Relaxed surfaces of HgInPSe (R3m)

Miller indices refer to the conventional cell with roughly a = 4.3 Å, c = 21.4 Å. A slab's termination, or an adsorbate's site, needn't be the most stable one. Unless it was free, the lattice is the bulk crystal's, which may come from another functional.

A (11-20) slab (7 Hg, 7 In, 7 P and 7 Se atoms), relaxed in r2SCAN+rVV10:
28
Lattice="7.2972 0 0 2.4324 7.0212 0 0 0 26.9791" pbc="T T F"
Se 4.751 5.839 6.891
P 7.419 2.583 6.955
Hg 0.094 0.244 7.653
In 5.195 3.445 7.7
Hg 5.97 6.941 8.961
In 1.175 3.223 9.187
P 3.59 2.38 9.319
Se 8.427 5.842 9.344
Se 4.855 5.781 11.293
P 7.288 2.467 11.361
In 4.825 3.147 11.435
Hg 0.044 0.002 11.452
P 3.581 2.357 13.49
In 1.179 3.22 13.49
Se 8.483 5.839 13.49
Hg 5.976 6.892 13.49
Hg 0.044 0.002 15.527
In 4.825 3.147 15.544
P 7.288 2.467 15.618
Se 4.855 5.781 15.686
Se 8.427 5.842 17.635
P 3.59 2.38 17.66
In 1.175 3.223 17.792
Hg 5.97 6.941 18.018
Hg 0.094 0.244 19.326
In 5.195 3.445 19.279
P 7.419 2.583 20.024
Se 4.751 5.839 20.089

A (01-18) slab (7 Hg, 7 In, 7 P and 7 Se atoms), relaxed in r2SCAN+rVV10 with the first 12 atoms held:
28
Lattice="4.213 0 0 0 11.9984 0 0 0 27.3876" pbc="T T F"
Se 0 1.619 11.44
P 0 7.691 11.542
In 2.107 9.126 11.451
Hg 2.107 3.29 11.677
In 0 6.167 13.586
Se 2.107 10.658 13.575
P 2.107 4.733 13.677
Hg 0 0.331 13.812
In 2.107 3.208 15.721
Se 0 7.7 15.71
P 0 1.774 15.812
Hg 2.107 9.371 15.948
Se 0 7.481 6.892
P 0 1.501 7.169
Hg 2.107 8.839 7.701
In 2.107 2.679 7.876
In 0 0.048 9.26
Hg 0 6.536 9.332
Se 2.107 4.742 9.389
P 2.107 10.624 9.409
Se 2.107 4.827 17.823
In 0 0.25 17.866
P 2.107 10.835 17.933
Hg 0 6.589 18.203
Hg 2.107 2.86 19.461
In 2.107 8.965 19.634
Se 0 1.508 20.203
P 0 7.784 20.372

A (10-11) slab (4 Hg, 4 In, 4 P and 4 Se atoms), relaxed in r2SCAN+rVV10 with the first 6 atoms held:
16
Lattice="4.213 0 0 -2.1065 7.1257 0 0 0 27.3222" pbc="T T F"
In 0 3.605 11.212
P 2.107 3.059 12.541
Hg 2.107 0.629 12.962
Se 2.107 6.809 14.36
In 2.107 4.228 14.807
P 0 3.681 16.136
Se 2.105 5.621 6.847
In 2.107 3.49 8.087
P 0.001 2.354 8.972
Hg 2.109 6.931 9.066
Se 0.001 6.198 10.744
Hg 0.002 1.262 16.44
Se 2.108 0.121 17.825
In 0 4.676 18.553
Hg 2.107 2.105 19.329
P 2.106 4.367 20.015

A (01-15) slab (6 Hg, 6 In, 6 P and 6 Se atoms), relaxed in r2SCAN+rVV10 with the first 11 atoms held:
24
Lattice="4.213 0 0 2.1065 9.2885 0 0 0 29.8448" pbc="T T F"
Hg 4.213 9.027 11.49
Se 2.107 7.346 11.643
In 4.213 2.977 12.686
P 2.107 1.602 13.104
Hg 2.107 6.638 14.248
Se 4.213 4.957 14.401
In 2.107 0.589 15.444
P 2.107 8.502 15.862
Hg 4.213 4.249 17.006
Se 2.107 2.569 17.159
In 2.107 7.489 18.202
P 2.107 6.042 7.415
In 4.213 7.344 7.741
Se 2.107 0.49 8.575
Hg 4.213 1.996 9.085
In 2.107 5.384 9.897
P 4.213 4.039 10.37
P 4.213 6.12 18.63
Se 4.213 0.313 19.744
Hg 2.107 2.087 19.983
In 4.213 5.039 21.034
P 2.107 3.772 21.689
Hg 2.107 8.074 21.829
Se 4.213 7.012 22.867
